Relaxed structures from a DFT study of Pd at the coincidence interface of Cu(111) with bcc Ta(110)

They can include metastable forms and reference structures, such as a clean host or a free molecule. Learned potentials proposed many of the starting structures, and made any amorphous part.

A periodic cell (Cu97PdTa40), relaxed in r2SCAN with the first 24 atoms held:
138
Lattice="7.5846 4.379 0 -2.5282 8.7579 0 0.9129 1.7468 23.9855" pbc="T T T"
Ta 0.338 3.872 20.048
Ta 3.619 4.77 20.002
Ta 6.896 5.652 20.015
Ta 4.634 7.392 20.05
Ta -0.975 8.268 20.037
Ta 0.043 10.903 19.997
Ta 3.338 11.817 20.033
Ta 1.357 6.507 20.109
Ta 2.33 9.189 20.098
Ta 5.619 10.016 20.083
Cu 1.108 2.26 22.237
Cu 2.27 4.449 22.222
Cu 5.094 4.63 22.236
Cu 1.385 11.192 22.22
Cu 3.554 6.615 22.31
Cu 6.22 6.824 22.319
Cu 0.084 9.008 22.298
Cu 5.026 13.202 22.303
Cu 4.904 8.844 22.408
Cu 3.815 10.988 22.425
Cu 6.289 11.154 22.401
Cu 7.389 9.021 22.455
Cu 1.112 6.769 22.619
Cu 2.482 8.844 22.604
Cu 2.811 2.088 0.337
Cu 0.253 2.043 0.412
Cu 4.067 4.247 0.401
Cu 6.592 4.237 0.392
Cu -0.968 8.671 0.375
Cu 2.809 10.813 0.415
Cu 1.525 4.209 0.5
Cu 5.314 6.419 0.506
Cu 1.535 8.649 0.504
Cu 4.079 8.6 0.513
Cu 5.354 10.839 0.454
Cu -1.027 4.241 0.591
Cu 2.808 6.382 0.554
Cu 0.249 6.461 0.599
Cu 1.56 1.343 2.466
Cu 2.822 3.516 2.496
Cu 5.347 3.52 2.482
Cu 6.611 5.7 2.507
Cu 1.54 10.1 2.505
Cu 4.058 10.084 2.523
Cu 5.344 12.288 2.489
Cu 0.273 3.502 2.553
Cu -1.022 5.706 2.599
Cu 1.521 5.688 2.585
Cu 4.069 5.687 2.556
Cu 0.258 7.914 2.567
Cu 2.781 7.884 2.564
Cu 5.305 7.877 2.591
Cu 0.297 0.599 4.555
Cu 1.554 2.788 4.563
Cu 4.082 2.788 4.558
Cu 0.248 4.967 4.627
Cu 2.797 4.969 4.597
Cu 5.346 4.975 4.568
Cu -1.008 7.162 4.631
Cu 1.512 7.152 4.635
Cu 4.039 7.152 4.629
Cu 6.59 7.16 4.598
Cu 2.79 9.338 4.603
Cu 5.297 9.341 4.642
Cu 0.276 9.359 4.593
Cu 4.074 11.537 4.566
Cu 0.288 2.063 6.607
Cu 2.811 2.057 6.628
Cu 4.075 4.248 6.607
Cu 6.615 4.233 6.601
Cu 1.524 4.252 6.638
Cu 5.324 6.44 6.639
Cu 2.806 10.783 6.627
Cu 0.249 6.421 6.714
Cu 2.773 6.421 6.694
Cu -0.99 8.615 6.676
Cu 1.526 8.596 6.691
Cu 4.036 8.598 6.726
Cu 6.569 8.62 6.687
Cu 5.308 10.792 6.706
Cu 2.787 3.559 8.639
Cu 6.616 5.697 8.61
Cu 2.814 12.227 8.602
Cu 1.512 1.343 8.685
Cu 0.277 3.522 8.692
Cu 4.075 5.724 8.681
Cu 1.518 10.05 8.687
Cu 5.302 12.247 8.744
Cu -0.995 5.707 8.8
Cu 1.525 5.691 8.797
Cu 2.792 7.836 8.841
Cu 0.265 7.882 8.792
Cu 5.343 7.9 8.78
Cu 4.039 10.038 8.812
Cu 5.381 4.906 10.561
Cu 1.482 11.601 10.591
Cu 6.712 7.041 10.733
Cu 1.604 2.859 10.771
Cu 0.106 9.448 10.772
Cu 5.262 13.681 10.802
Cu 0.278 4.854 10.88
Cu 2.959 5.072 10.852
Cu -1.057 7.234 10.877
Cu 5.411 9.416 10.929
Cu 3.934 11.489 10.893
Cu 1.393 7.006 10.982
Cu 4.29 7.187 10.951
Pd 2.615 9.245 11.041
Ta 0.952 1.719 13.11
Ta 1.931 4.341 13.131
Ta 5.245 5.25 13.07
Ta 6.258 7.878 13.14
Ta 1.745 11.336 13.109
Ta -0.316 6.101 13.179
Ta 2.955 6.96 13.193
Ta 0.721 8.695 13.17
Ta 4.024 9.601 13.209
Ta 5.02 12.238 13.162
Ta 0.324 3.907 15.436
Ta 3.611 4.771 15.397
Ta 6.892 5.666 15.4
Ta -0.939 8.283 15.444
Ta 0.071 10.904 15.398
Ta 3.357 11.794 15.429
Ta 1.335 6.526 15.477
Ta 4.617 7.402 15.455
Ta 2.351 9.159 15.473
Ta 5.632 10.036 15.481
Ta 0.957 1.712 17.718
Ta 1.967 4.343 17.732
Ta 5.244 5.216 17.717
Ta 1.703 11.345 17.724
Ta -0.308 6.08 17.799
Ta 2.971 6.973 17.783
Ta 6.259 7.835 17.758
Ta 0.7 8.712 17.776
Ta 3.983 9.601 17.795
Ta 4.998 12.225 17.751

A periodic cell (Cu97PdTa40), relaxed in r2SCAN with the first 24 atoms held:
138
Lattice="7.5846 4.379 0 -2.5282 8.7579 0 0.9129 1.7468 23.9855" pbc="T T T"
Ta 0.338 3.872 20.048
Ta 3.619 4.77 20.002
Ta 6.896 5.652 20.015
Ta 4.634 7.392 20.05
Ta -0.975 8.268 20.037
Ta 0.043 10.903 19.997
Ta 3.338 11.817 20.033
Ta 1.357 6.507 20.109
Ta 2.33 9.189 20.098
Ta 5.619 10.016 20.083
Cu 1.108 2.26 22.237
Cu 2.27 4.449 22.222
Cu 5.094 4.63 22.236
Cu 1.385 11.192 22.22
Cu 3.554 6.615 22.31
Cu 6.22 6.824 22.319
Cu 0.084 9.008 22.298
Cu 5.026 13.202 22.303
Cu 4.904 8.844 22.408
Cu 3.815 10.988 22.425
Cu 6.289 11.154 22.401
Cu 7.389 9.021 22.455
Cu 1.112 6.769 22.619
Cu 2.482 8.844 22.604
Cu 2.819 2.098 0.335
Cu 0.261 2.052 0.412
Cu 6.6 4.246 0.393
Cu 4.075 4.256 0.402
Cu -0.96 8.68 0.373
Cu 2.817 10.822 0.415
Cu 1.533 4.218 0.501
Cu 5.322 6.428 0.506
Cu 4.087 8.61 0.513
Cu 1.544 8.657 0.504
Cu 5.362 10.849 0.453
Cu -1.019 4.249 0.592
Cu 2.816 6.392 0.554
Cu 0.257 6.469 0.599
Cu 1.575 1.36 2.464
Cu 2.837 3.532 2.497
Cu 5.362 3.536 2.483
Cu 6.626 5.717 2.507
Cu 1.555 10.117 2.506
Cu 4.074 10.101 2.523
Cu 5.359 12.305 2.488
Cu 0.288 3.517 2.554
Cu -1.007 5.722 2.599
Cu 1.537 5.705 2.584
Cu 4.085 5.705 2.556
Cu 0.272 7.93 2.566
Cu 2.797 7.901 2.564
Cu 5.319 7.893 2.592
Cu 0.319 0.624 4.553
Cu 1.577 2.813 4.564
Cu 4.104 2.812 4.561
Cu 0.273 4.991 4.625
Cu 2.821 4.994 4.596
Cu 5.368 4.999 4.568
Cu -0.987 7.185 4.631
Cu 1.534 7.176 4.632
Cu 4.061 7.177 4.632
Cu 6.612 7.184 4.598
Cu 0.296 9.383 4.59
Cu 2.812 9.364 4.601
Cu 5.319 9.366 4.644
Cu 4.096 11.562 4.568
Cu 0.316 2.094 6.607
Cu 2.838 2.086 6.628
Cu 1.557 4.285 6.636
Cu 4.104 4.282 6.611
Cu 6.644 4.267 6.601
Cu 5.352 6.469 6.641
Cu 2.837 10.813 6.63
Cu 0.278 6.453 6.711
Cu 2.803 6.456 6.694
Cu -0.967 8.644 6.675
Cu 1.552 8.63 6.682
Cu 4.064 8.632 6.727
Cu 6.604 8.653 6.681
Cu 5.335 10.821 6.714
Cu 2.821 3.591 8.637
Cu 6.649 5.737 8.616
Cu 2.852 12.267 8.599
Cu 1.544 1.374 8.687
Cu 0.323 3.564 8.687
Cu 4.102 5.767 8.692
Cu 1.559 10.087 8.686
Cu -0.954 5.746 8.805
Cu 1.568 5.738 8.791
Cu 0.293 7.925 8.776
Cu 2.812 7.903 8.837
Cu 5.398 7.944 8.755
Cu 4.074 10.062 8.838
Cu 5.33 12.274 8.752
Cu 5.423 4.935 10.57
Cu 1.527 11.628 10.579
Cu 6.791 7.086 10.731
Cu 1.646 2.878 10.779
Cu 0.187 9.493 10.763
Cu 5.304 13.703 10.798
Cu 0.352 4.914 10.869
Cu 2.964 5.065 10.857
Cu 1.467 7.115 10.947
Cu -0.983 7.303 10.887
Cu 3.936 11.492 10.898
Pd 4.276 7.301 11.023
Cu 2.604 9.352 10.964
Cu 5.485 9.538 10.97
Ta 0.948 1.705 13.111
Ta 1.935 4.315 13.146
Ta 5.247 5.224 13.093
Ta 6.249 7.868 13.148
Ta 1.743 11.309 13.084
Ta -0.306 6.085 13.177
Ta 2.927 6.937 13.208
Ta 0.713 8.685 13.157
Ta 3.995 9.575 13.194
Ta 5.027 12.21 13.151
Ta 0.317 3.893 15.436
Ta 3.611 4.756 15.41
Ta 6.891 5.65 15.401
Ta -0.947 8.268 15.443
Ta 0.069 10.888 15.395
Ta 3.355 11.778 15.417
Ta 1.329 6.515 15.485
Ta 4.613 7.391 15.457
Ta 2.346 9.147 15.47
Ta 5.624 10.024 15.473
Ta 0.953 1.704 17.718
Ta 1.967 4.335 17.734
Ta 5.244 5.209 17.718
Ta 1.703 11.338 17.722
Ta 4.997 12.217 17.748
Ta -0.311 6.076 17.799
Ta 2.968 6.969 17.784
Ta 6.258 7.832 17.761
Ta 0.698 8.709 17.772
Ta 3.98 9.597 17.794

A periodic cell (Cu97PdTa40), relaxed in r2SCAN with the first 24 atoms held:
138
Lattice="7.5846 4.379 0 -2.5282 8.7579 0 0.9129 1.7468 23.9855" pbc="T T T"
Ta 0.338 3.872 20.048
Ta 3.619 4.77 20.002
Ta 6.896 5.652 20.015
Ta 4.634 7.392 20.05
Ta -0.975 8.268 20.037
Ta 0.043 10.903 19.997
Ta 3.338 11.817 20.033
Ta 1.357 6.507 20.109
Ta 2.33 9.189 20.098
Ta 5.619 10.016 20.083
Cu 1.108 2.26 22.237
Cu 2.27 4.449 22.222
Cu 5.094 4.63 22.236
Cu 1.385 11.192 22.22
Cu 3.554 6.615 22.31
Cu 6.22 6.824 22.319
Cu 0.084 9.008 22.298
Cu 5.026 13.202 22.303
Cu 4.904 8.844 22.408
Cu 3.815 10.988 22.425
Cu 6.289 11.154 22.401
Cu 7.389 9.021 22.455
Cu 1.112 6.769 22.619
Cu 2.482 8.844 22.604
Cu 2.813 2.107 0.335
Cu 0.256 2.062 0.414
Cu 4.069 4.266 0.4
Cu 6.594 4.255 0.393
Cu -0.966 8.69 0.372
Cu 2.812 10.832 0.415
Cu 1.529 4.229 0.502
Cu 5.316 6.437 0.506
Cu 4.082 8.62 0.513
Cu 1.538 8.667 0.502
Cu 5.357 10.859 0.452
Cu -1.024 4.259 0.591
Cu 2.811 6.403 0.556
Cu 0.251 6.479 0.597
Cu 1.565 1.377 2.466
Cu 2.827 3.551 2.497
Cu 5.351 3.554 2.483
Cu 6.616 5.735 2.508
Cu 1.544 10.135 2.505
Cu 4.063 10.119 2.523
Cu 5.348 12.323 2.488
Cu 0.279 3.536 2.554
Cu -1.017 5.741 2.597
Cu 1.526 5.724 2.583
Cu 4.075 5.722 2.557
Cu 0.262 7.949 2.563
Cu 2.787 7.921 2.563
Cu 5.311 7.912 2.59
Cu 0.303 0.649 4.557
Cu 1.564 2.838 4.565
Cu 4.087 2.837 4.561
Cu 0.257 5.017 4.623
Cu 2.805 5.021 4.595
Cu 5.354 5.023 4.57
Cu -1.003 7.213 4.629
Cu 1.519 7.205 4.627
Cu 4.048 7.205 4.625
Cu 6.599 7.21 4.596
Cu 0.281 9.408 4.594
Cu 2.796 9.391 4.602
Cu 5.305 9.393 4.642
Cu 4.08 11.587 4.568
Cu 0.301 2.127 6.608
Cu 2.819 2.116 6.637
Cu 1.536 4.317 6.634
Cu 4.08 4.312 6.609
Cu 6.625 4.295 6.605
Cu 5.334 6.504 6.634
Cu 2.813 10.85 6.632
Cu 0.26 6.491 6.701
Cu 2.784 6.496 6.68
Cu -0.987 8.677 6.681
Cu 1.535 8.667 6.69
Cu 4.045 8.666 6.723
Cu 6.581 8.685 6.682
Cu 5.316 10.857 6.71
Cu 2.789 3.627 8.642
Cu 5.347 3.555 8.607
Cu 6.631 5.773 8.603
Cu 1.522 1.406 8.698
Cu 0.291 3.602 8.687
Cu 4.069 5.81 8.667
Cu 1.539 10.134 8.705
Cu -0.962 5.792 8.78
Cu 1.549 5.784 8.767
Cu 2.803 7.945 8.849
Cu 0.279 7.971 8.783
Cu 5.35 7.976 8.767
Cu 4.041 10.123 8.813
Cu 5.311 12.308 8.77
Cu 5.369 5.025 10.539
Cu 4.003 2.937 10.607
Cu 6.711 7.132 10.716
Cu 1.59 2.899 10.777
Cu 0.39 4.957 10.848
Cu 2.945 5.139 10.85
Cu 0.189 9.55 10.788
Cu 5.255 13.752 10.807
Cu 1.489 7.159 10.937
Cu 4.228 7.264 10.928
Cu -0.961 7.391 10.909
Cu 3.858 11.585 10.92
Cu 2.624 9.356 10.966
Pd 5.436 9.536 11.026
Ta 0.966 1.682 13.109
Ta 1.953 4.305 13.139
Ta 5.27 5.192 13.061
Ta 1.729 11.284 13.103
Ta -0.292 6.063 13.18
Ta 2.967 6.919 13.186
Ta 6.249 7.834 13.155
Ta 0.73 8.656 13.16
Ta 3.973 9.557 13.219
Ta 5.046 12.178 13.164
Ta 0.328 3.879 15.436
Ta 3.621 4.741 15.401
Ta 6.896 5.637 15.391
Ta -0.937 8.254 15.446
Ta 0.072 10.874 15.402
Ta 3.362 11.764 15.426
Ta 1.342 6.499 15.474
Ta 4.618 7.371 15.461
Ta 2.35 9.13 15.482
Ta 5.634 10.005 15.476
Ta 0.956 1.698 17.718
Ta 1.967 4.329 17.733
Ta 5.248 5.202 17.715
Ta 1.704 11.333 17.725
Ta -0.306 6.068 17.799
Ta 2.974 6.96 17.78
Ta 6.26 7.824 17.759
Ta 0.701 8.7 17.776
Ta 3.983 9.59 17.798
Ta 5.002 12.211 17.751

A periodic cell (Cu97PdTa40), relaxed in r2SCAN with the first 24 atoms held:
138
Lattice="7.5846 4.379 0 -2.5282 8.7579 0 0.9129 1.7468 23.9855" pbc="T T T"
Ta 0.338 3.872 20.048
Ta 3.619 4.77 20.002
Ta 6.896 5.652 20.015
Ta 4.634 7.392 20.05
Ta -0.975 8.268 20.037
Ta 0.043 10.903 19.997
Ta 3.338 11.817 20.033
Ta 1.357 6.507 20.109
Ta 2.33 9.189 20.098
Ta 5.619 10.016 20.083
Cu 1.108 2.26 22.237
Cu 2.27 4.449 22.222
Cu 5.094 4.63 22.236
Cu 1.385 11.192 22.22
Cu 3.554 6.615 22.31
Cu 6.22 6.824 22.319
Cu 0.084 9.008 22.298
Cu 5.026 13.202 22.303
Cu 4.904 8.844 22.408
Cu 3.815 10.988 22.425
Cu 6.289 11.154 22.401
Cu 7.389 9.021 22.455
Cu 1.112 6.769 22.619
Cu 2.482 8.844 22.604
Cu 2.803 2.107 0.336
Cu 0.246 2.062 0.414
Cu 4.059 4.265 0.402
Cu 6.584 4.255 0.393
Cu -0.977 8.689 0.374
Cu 2.8 10.831 0.415
Cu 1.52 4.229 0.503
Cu 5.306 6.438 0.504
Cu 4.071 8.621 0.515
Cu 1.527 8.667 0.502
Cu 5.345 10.858 0.454
Cu -1.034 4.26 0.589
Cu 2.802 6.404 0.557
Cu 0.24 6.48 0.595
Cu 1.545 1.376 2.468
Cu 2.809 3.549 2.5
Cu 5.332 3.552 2.484
Cu 6.597 5.734 2.507
Cu 1.524 10.133 2.508
Cu 4.042 10.119 2.525
Cu 5.327 12.322 2.491
Cu 0.262 3.536 2.553
Cu -1.036 5.74 2.594
Cu 1.508 5.725 2.582
Cu 4.058 5.723 2.555
Cu 0.24 7.95 2.563
Cu 2.766 7.922 2.565
Cu 5.292 7.912 2.588
Cu 0.273 0.647 4.558
Cu 1.537 2.835 4.568
Cu 4.06 2.835 4.569
Cu 0.23 5.019 4.62
Cu 2.779 5.021 4.59
Cu 5.326 5.021 4.567
Cu -1.034 7.211 4.628
Cu 1.487 7.208 4.628
Cu 4.02 7.205 4.621
Cu 6.573 7.21 4.593
Cu 0.252 9.407 4.599
Cu 2.766 9.391 4.611
Cu 5.276 9.392 4.637
Cu 4.049 11.583 4.574
Cu 0.266 2.123 6.606
Cu 2.787 2.115 6.647
Cu 1.502 4.318 6.627
Cu 4.045 4.312 6.61
Cu 6.583 4.29 6.607
Cu 5.3 6.502 6.624
Cu 0.216 6.492 6.705
Cu 2.74 6.498 6.669
Cu -1.025 8.676 6.679
Cu 1.494 8.671 6.705
Cu 4.007 8.663 6.722
Cu 6.544 8.688 6.674
Cu 2.777 10.847 6.653
Cu 5.278 10.853 6.711
Cu 2.744 3.635 8.644
Cu 5.29 3.556 8.625
Cu 4.017 5.824 8.646
Cu 6.587 5.764 8.598
Cu 1.484 1.406 8.699
Cu 0.247 3.6 8.665
Cu 1.5 10.139 8.746
Cu -1.024 5.786 8.8
Cu 1.49 5.785 8.759
Cu 0.227 7.972 8.791
Cu 5.311 7.971 8.751
Cu 4.016 10.097 8.828
Cu 5.267 12.314 8.757
Cu 2.75 7.943 8.852
Cu 5.288 5.081 10.532
Cu 3.889 2.969 10.654
Cu 6.652 7.148 10.684
Cu 1.508 2.903 10.764
Cu 0.302 4.957 10.836
Cu 2.877 5.189 10.819
Cu 0.121 9.538 10.809
Cu 5.215 13.775 10.812
Cu 1.411 7.152 10.944
Cu -1.034 7.326 10.894
Cu 4.207 7.337 10.933
Cu 5.446 9.468 10.943
Cu 2.556 9.301 11.004
Pd 3.835 11.541 11.01
Ta 0.977 1.69 13.119
Ta 1.974 4.296 13.119
Ta 5.277 5.186 13.068
Ta 6.262 7.84 13.124
Ta 1.769 11.264 13.13
Ta -0.286 6.06 13.169
Ta 2.963 6.918 13.173
Ta 0.727 8.656 13.176
Ta 4.02 9.538 13.205
Ta 5.074 12.197 13.191
Ta 0.337 3.881 15.425
Ta 3.63 4.74 15.395
Ta 6.903 5.637 15.398
Ta 4.629 7.37 15.444
Ta 0.086 10.876 15.406
Ta 3.376 11.757 15.436
Ta 1.353 6.495 15.472
Ta -0.922 8.254 15.464
Ta 2.365 9.123 15.479
Ta 5.647 10.002 15.474
Ta 0.96 1.7 17.72
Ta 1.975 4.331 17.729
Ta 5.25 5.204 17.714
Ta 1.709 11.331 17.729
Ta -0.301 6.064 17.796
Ta 2.979 6.961 17.777
Ta 6.265 7.823 17.755
Ta 0.708 8.698 17.78
Ta 3.992 9.587 17.797
Ta 5.008 12.21 17.755

A periodic cell (Cu97PdTa40), relaxed in r2SCAN with the first 24 atoms held:
138
Lattice="7.5846 4.379 0 -2.5282 8.7579 0 0.9129 1.7468 23.9855" pbc="T T T"
Ta 0.338 3.872 20.048
Ta 3.619 4.77 20.002
Ta 6.896 5.652 20.015
Ta 4.634 7.392 20.05
Ta -0.975 8.268 20.037
Ta 0.043 10.903 19.997
Ta 3.338 11.817 20.033
Ta 1.357 6.507 20.109
Ta 2.33 9.189 20.098
Ta 5.619 10.016 20.083
Cu 1.108 2.26 22.237
Cu 2.27 4.449 22.222
Cu 5.094 4.63 22.236
Cu 1.385 11.192 22.22
Cu 3.554 6.615 22.31
Cu 6.22 6.824 22.319
Cu 0.084 9.008 22.298
Cu 5.026 13.202 22.303
Cu 4.904 8.844 22.408
Cu 3.815 10.988 22.425
Cu 6.289 11.154 22.401
Cu 7.389 9.021 22.455
Cu 1.112 6.769 22.619
Cu 2.482 8.844 22.604
Cu 2.818 2.077 0.336
Cu 0.26 2.031 0.411
Cu 4.074 4.235 0.402
Cu 6.599 4.225 0.391
Cu -0.961 8.659 0.375
Cu 2.817 10.802 0.415
Cu 1.531 4.196 0.498
Cu 5.321 6.407 0.506
Cu 1.544 8.637 0.505
Cu 4.087 8.588 0.511
Cu 5.363 10.828 0.453
Cu -1.019 4.228 0.592
Cu 0.258 6.448 0.6
Cu 2.815 6.368 0.551
Cu 1.574 1.322 2.463
Cu 2.834 3.494 2.496
Cu 5.362 3.499 2.481
Cu 6.623 5.679 2.505
Cu 1.555 10.08 2.504
Cu 4.074 10.062 2.52
Cu 5.36 12.267 2.486
Cu 0.285 3.478 2.554
Cu -1.006 5.682 2.601
Cu 1.535 5.664 2.584
Cu 4.081 5.665 2.557
Cu 0.274 7.892 2.566
Cu 2.797 7.86 2.563
Cu 5.317 7.854 2.593
Cu 0.317 0.571 4.549
Cu 1.573 2.756 4.564
Cu 4.103 2.76 4.557
Cu 0.269 4.931 4.632
Cu 2.815 4.938 4.601
Cu 5.365 4.944 4.567
Cu -0.985 7.13 4.628
Cu 1.535 7.115 4.632
Cu 4.058 7.119 4.636
Cu 6.607 7.127 4.601
Cu 0.298 9.328 4.585
Cu 2.812 9.308 4.594
Cu 5.319 9.309 4.643
Cu 4.098 11.507 4.561
Cu 0.312 2.023 6.609
Cu 2.839 2.015 6.619
Cu 1.55 4.205 6.648
Cu 4.1 4.213 6.61
Cu 6.642 4.199 6.592
Cu 2.837 10.744 6.615
Cu 0.278 6.373 6.712
Cu 2.801 6.378 6.708
Cu 5.347 6.396 6.651
Cu -0.964 8.578 6.662
Cu 1.555 8.552 6.669
Cu 4.063 8.558 6.726
Cu 6.596 8.575 6.693
Cu 5.339 10.752 6.702
Cu 2.83 3.501 8.639
Cu 6.649 5.651 8.62
Cu 2.851 12.189 8.585
Cu 0.307 3.464 8.714
Cu 4.108 5.678 8.719
Cu 1.564 9.981 8.659
Cu -0.975 10.057 8.677
Cu 5.329 12.205 8.727
Cu -0.962 5.648 8.801
Cu 1.565 5.617 8.803
Cu 0.282 7.827 8.754
Cu 2.82 7.807 8.845
Cu 5.374 7.849 8.785
Cu 4.07 9.992 8.805
Cu 1.561 11.487 10.543
Cu 5.456 4.822 10.589
Cu 0.209 9.381 10.735
Cu 1.676 2.798 10.782
Cu 6.723 6.969 10.766
Cu -1.08 7.175 10.85
Cu 5.346 13.646 10.786
Cu 0.266 4.75 10.91
Cu 3.062 4.951 10.903
Cu 4.279 7.167 10.947
Cu 5.398 9.358 10.921
Cu 3.971 11.405 10.888
Pd 1.455 6.985 11.043
Cu 2.682 9.261 10.951
Ta 0.935 1.739 13.103
Ta 5.249 5.272 13.09
Ta 6.239 7.903 13.146
Ta 1.716 11.367 13.067
Ta 1.904 4.369 13.158
Ta -0.33 6.123 13.182
Ta 2.98 6.981 13.214
Ta 0.73 8.732 13.173
Ta 3.988 9.626 13.192
Ta 5.003 12.253 13.151
Ta 0.311 3.919 15.441
Ta 3.602 4.786 15.411
Ta 6.889 5.679 15.405
Ta -0.951 8.296 15.441
Ta 0.067 10.916 15.384
Ta 3.344 11.809 15.417
Ta 1.326 6.545 15.48
Ta 4.613 7.42 15.466
Ta 2.347 9.178 15.477
Ta 5.619 10.053 15.47
Ta 0.955 1.717 17.717
Ta 1.963 4.348 17.736
Ta 5.243 5.22 17.72
Ta 1.7 11.351 17.719
Ta 4.997 12.232 17.749
Ta -0.313 6.088 17.8
Ta 2.968 6.979 17.787
Ta 6.257 7.843 17.761
Ta 0.698 8.72 17.773
Ta 3.978 9.61 17.792

A periodic cell (Cu97PdTa40), relaxed in r2SCAN with the first 24 atoms held:
138
Lattice="7.5846 4.379 0 -2.5282 8.7579 0 0.9129 1.7468 23.9855" pbc="T T T"
Ta 0.338 3.872 20.048
Ta 3.619 4.77 20.002
Ta 6.896 5.652 20.015
Ta 4.634 7.392 20.05
Ta -0.975 8.268 20.037
Ta 0.043 10.903 19.997
Ta 3.338 11.817 20.033
Ta 1.357 6.507 20.109
Ta 2.33 9.189 20.098
Ta 5.619 10.016 20.083
Cu 1.108 2.26 22.237
Cu 2.27 4.449 22.222
Cu 5.094 4.63 22.236
Cu 1.385 11.192 22.22
Cu 3.554 6.615 22.31
Cu 6.22 6.824 22.319
Cu 0.084 9.008 22.298
Cu 5.026 13.202 22.303
Cu 4.904 8.844 22.408
Cu 3.815 10.988 22.425
Cu 6.289 11.154 22.401
Cu 7.389 9.021 22.455
Cu 1.112 6.769 22.619
Cu 2.482 8.844 22.604
Cu 2.83 2.079 0.336
Cu 0.272 2.033 0.411
Cu 4.086 4.237 0.402
Cu 6.611 4.227 0.391
Cu -0.948 8.661 0.373
Cu 2.829 10.804 0.415
Cu 1.543 4.198 0.497
Cu 5.333 6.409 0.507
Cu 1.557 8.639 0.507
Cu 4.099 8.59 0.511
Cu 5.375 10.83 0.453
Cu -1.006 4.229 0.595
Cu 0.27 6.449 0.603
Cu 2.826 6.371 0.551
Cu 1.598 1.325 2.462
Cu 2.856 3.498 2.494
Cu 5.385 3.503 2.479
Cu 6.646 5.682 2.505
Cu 1.579 10.083 2.504
Cu 4.098 10.065 2.521
Cu 5.383 12.271 2.484
Cu 0.308 3.481 2.554
Cu -0.984 5.685 2.604
Cu 1.557 5.665 2.585
Cu 4.102 5.669 2.558
Cu 0.297 7.895 2.567
Cu 2.819 7.863 2.564
Cu 5.339 7.856 2.596
Cu 0.352 0.577 4.547
Cu 1.608 2.763 4.563
Cu 4.137 2.766 4.554
Cu 0.301 4.934 4.635
Cu 2.848 4.942 4.604
Cu 5.398 4.95 4.566
Cu -0.953 7.135 4.628
Cu 1.568 7.118 4.632
Cu 4.09 7.123 4.64
Cu 6.641 7.133 4.601
Cu 0.333 9.333 4.585
Cu 2.847 9.312 4.595
Cu 5.351 9.313 4.649
Cu 4.132 11.514 4.558
Cu 0.357 2.034 6.608
Cu 2.885 2.024 6.616
Cu 4.143 4.218 6.611
Cu 6.687 4.21 6.59
Cu 5.394 6.404 6.649
Cu 2.882 10.753 6.611
Cu 1.593 4.213 6.655
Cu 0.319 6.379 6.71
Cu 2.845 6.382 6.716
Cu -0.921 8.583 6.66
Cu 1.6 8.552 6.665
Cu 4.104 8.56 6.735
Cu 6.638 8.581 6.701
Cu 5.378 10.758 6.704
Cu 2.88 3.508 8.647
Cu 6.71 5.668 8.623
Cu 1.623 9.983 8.642
Cu 2.907 12.203 8.584
Cu 0.365 3.481 8.725
Cu 4.185 5.684 8.707
Cu -0.921 10.067 8.664
Cu 5.379 12.211 8.728
Cu 1.608 5.649 8.815
Cu -0.917 5.66 8.799
Cu 0.338 7.833 8.752
Cu 5.428 7.855 8.799
Cu 4.115 9.987 8.806
Cu 2.872 7.795 8.87
Cu 1.641 11.46 10.533
Cu 5.566 4.823 10.609
Cu 0.275 9.385 10.704
Cu 1.716 2.781 10.794
Cu 6.792 6.997 10.78
Cu 5.428 13.662 10.773
Cu 0.342 4.824 10.9
Cu -0.99 7.198 10.851
Cu 5.477 9.389 10.935
Cu 4.036 11.386 10.864
Pd 3.08 5.013 10.988
Cu 1.448 7.065 10.959
Cu 4.347 7.247 10.99
Cu 2.703 9.216 10.956
Ta 0.924 1.735 13.115
Ta 5.211 5.291 13.107
Ta 0.714 8.726 13.139
Ta 1.71 11.373 13.07
Ta 4.989 12.263 13.136
Ta 1.883 4.354 13.183
Ta -0.332 6.128 13.174
Ta 2.934 7 13.2
Ta 6.241 7.905 13.16
Ta 3.994 9.626 13.181
Ta 3.593 4.794 15.418
Ta 6.876 5.68 15.406
Ta -0.959 8.297 15.432
Ta 0.062 10.918 15.393
Ta 3.336 11.811 15.409
Ta 0.299 3.922 15.458
Ta 1.316 6.549 15.479
Ta 4.598 7.428 15.464
Ta 2.336 9.181 15.46
Ta 5.608 10.058 15.47
Ta 0.951 1.716 17.719
Ta 1.959 4.349 17.739
Ta 5.239 5.223 17.722
Ta 1.699 11.351 17.718
Ta 4.99 12.231 17.744
Ta -0.318 6.093 17.797
Ta 2.96 6.984 17.787
Ta 6.251 7.846 17.766
Ta 0.693 8.723 17.768
Ta 3.973 9.611 17.788
